Relaxed structures: Pnnm InS(100) on F-43m GaP(110)

1 cell of InS(100) on 2 of GaP(110), with [001] along [1-10]; the film is strained by +1.6% and −2.8% in the plane and −0.1% along its normal. The learned potential PET-MAD placed the film on the substrate, for up to three pairs of terminations. DFT then relaxed up to 6 Å on each side of the interface, with the rest of the substrate held and the rest of the film rigid, and the same atoms of each slab alone.

The interface (20 Ga, 20 In, 20 P and 20 S atoms), relaxed in r2SCAN+rVV10:
80
Lattice="3.8427 0 0 0 10.8689 0 0 0 57.6" pbc="T T F"
P 3.837 1.202 6.993
P 3.837 6.637 6.993
Ga 1.916 2.338 7.593
Ga 1.916 7.773 7.593
Ga 3.842 0.001 9.043
Ga 3.842 5.435 9.043
P 1.919 4.078 9.129
P 1.919 9.512 9.129
P 3.842 1.336 11.02
P 3.842 6.77 11.02
Ga 1.922 2.704 11.057
Ga 1.922 8.138 11.057
Ga 0 0 12.956
P 1.921 4.076 12.956
Ga 0 5.434 12.956
P 1.921 9.51 12.956
P 0 1.359 14.877
Ga 1.921 2.717 14.877
P 0 6.793 14.877
Ga 1.921 8.152 14.877
Ga 0 0 16.799
P 1.921 4.076 16.799
Ga 0 5.434 16.799
P 1.921 9.51 16.799
P 0 1.359 18.72
Ga 1.921 2.717 18.72
P 0 6.793 18.72
Ga 1.921 8.152 18.72
Ga 3.842 5.419 20.618
Ga 0 10.863 20.626
P 1.92 4.054 20.659
P 1.921 9.503 20.672
P 3.841 1.337 22.532
P 3.841 6.83 22.536
Ga 1.92 2.712 22.633
Ga 1.92 8.153 22.631
Ga 3.841 5.083 24.034
Ga 3.841 10.798 24.408
P 1.919 3.987 24.633
P 1.92 9.432 24.642
S 3.841 1.574 26.01
In 1.92 9.088 27.302
In 1.92 1.009 27.516
S 3.841 7.565 27.934
S 1.919 3.503 28.11
In 3.84 3.822 29.633
S 3.839 1.339 30.314
In 3.84 6.519 30.264
S 1.919 7.237 31.765
In 1.918 1.135 31.92
S 1.919 3.624 32.502
In 1.918 9.43 32.945
In 3.842 3.994 34.122
S 3.838 9.07 34.595
S 3.834 1.517 34.713
In 3.835 6.593 35.181
In 1.911 1.159 36.364
S 1.915 6.954 36.831
S 1.919 3.637 36.95
In 1.918 9.43 37.426
In 3.842 3.994 38.602
S 3.838 9.07 39.076
S 3.834 1.517 39.194
In 3.835 6.593 39.661
In 1.911 1.159 40.844
S 1.915 6.954 41.312
S 1.919 3.637 41.43
In 1.918 9.43 41.907
In 3.842 3.994 43.083
S 3.838 9.07 43.557
S 3.834 1.517 43.675
In 3.839 6.611 44.077
In 1.911 1.011 45.282
S 1.918 6.902 45.739
S 1.922 3.344 46.308
In 1.921 9.356 46.559
In 0.002 4.687 47.353
S 3.841 9.16 48.155
In 3.84 6.854 49.258
S 1.918 6.541 50.649

The strained slab of Pnnm InS(100) alone (20 In and 20 S atoms), relaxed in r2SCAN+rVV10:
40
Lattice="3.8427 0 0 0 10.8689 0 0 0 38.4" pbc="T T F"
S 3.833 1.2 6.51
In 1.912 1.436 7.911
S 1.913 3.741 9.055
In 1.904 10.134 9.809
In 3.834 3.943 10.63
S 3.826 8.791 10.837
S 3.835 1.508 11.484
In 3.831 6.478 11.894
In 1.914 1.181 13.126
S 1.91 6.993 13.508
S 1.913 3.64 13.712
In 1.911 9.437 14.161
In 3.835 4.001 15.337
S 3.831 9.078 15.811
S 3.827 1.525 15.928
In 3.828 6.601 16.396
In 1.903 1.167 17.579
S 1.907 6.961 18.047
S 1.912 3.644 18.165
In 1.911 9.437 18.642
In 3.835 4.001 19.818
S 3.831 9.078 20.291
S 3.827 1.525 20.409
In 3.828 6.601 20.877
In 1.903 1.167 22.06
S 1.907 6.961 22.527
S 1.912 3.644 22.646
In 1.911 9.437 23.123
In 3.835 4.001 24.299
S 3.831 9.078 24.772
S 3.827 1.525 24.89
In 3.831 6.619 25.293
In 1.904 1.018 26.497
S 1.911 6.909 26.954
S 1.915 3.351 27.524
In 1.914 9.364 27.775
In 3.837 4.695 28.568
S 3.834 9.168 29.371
In 3.833 6.862 30.474
S 1.911 6.548 31.865
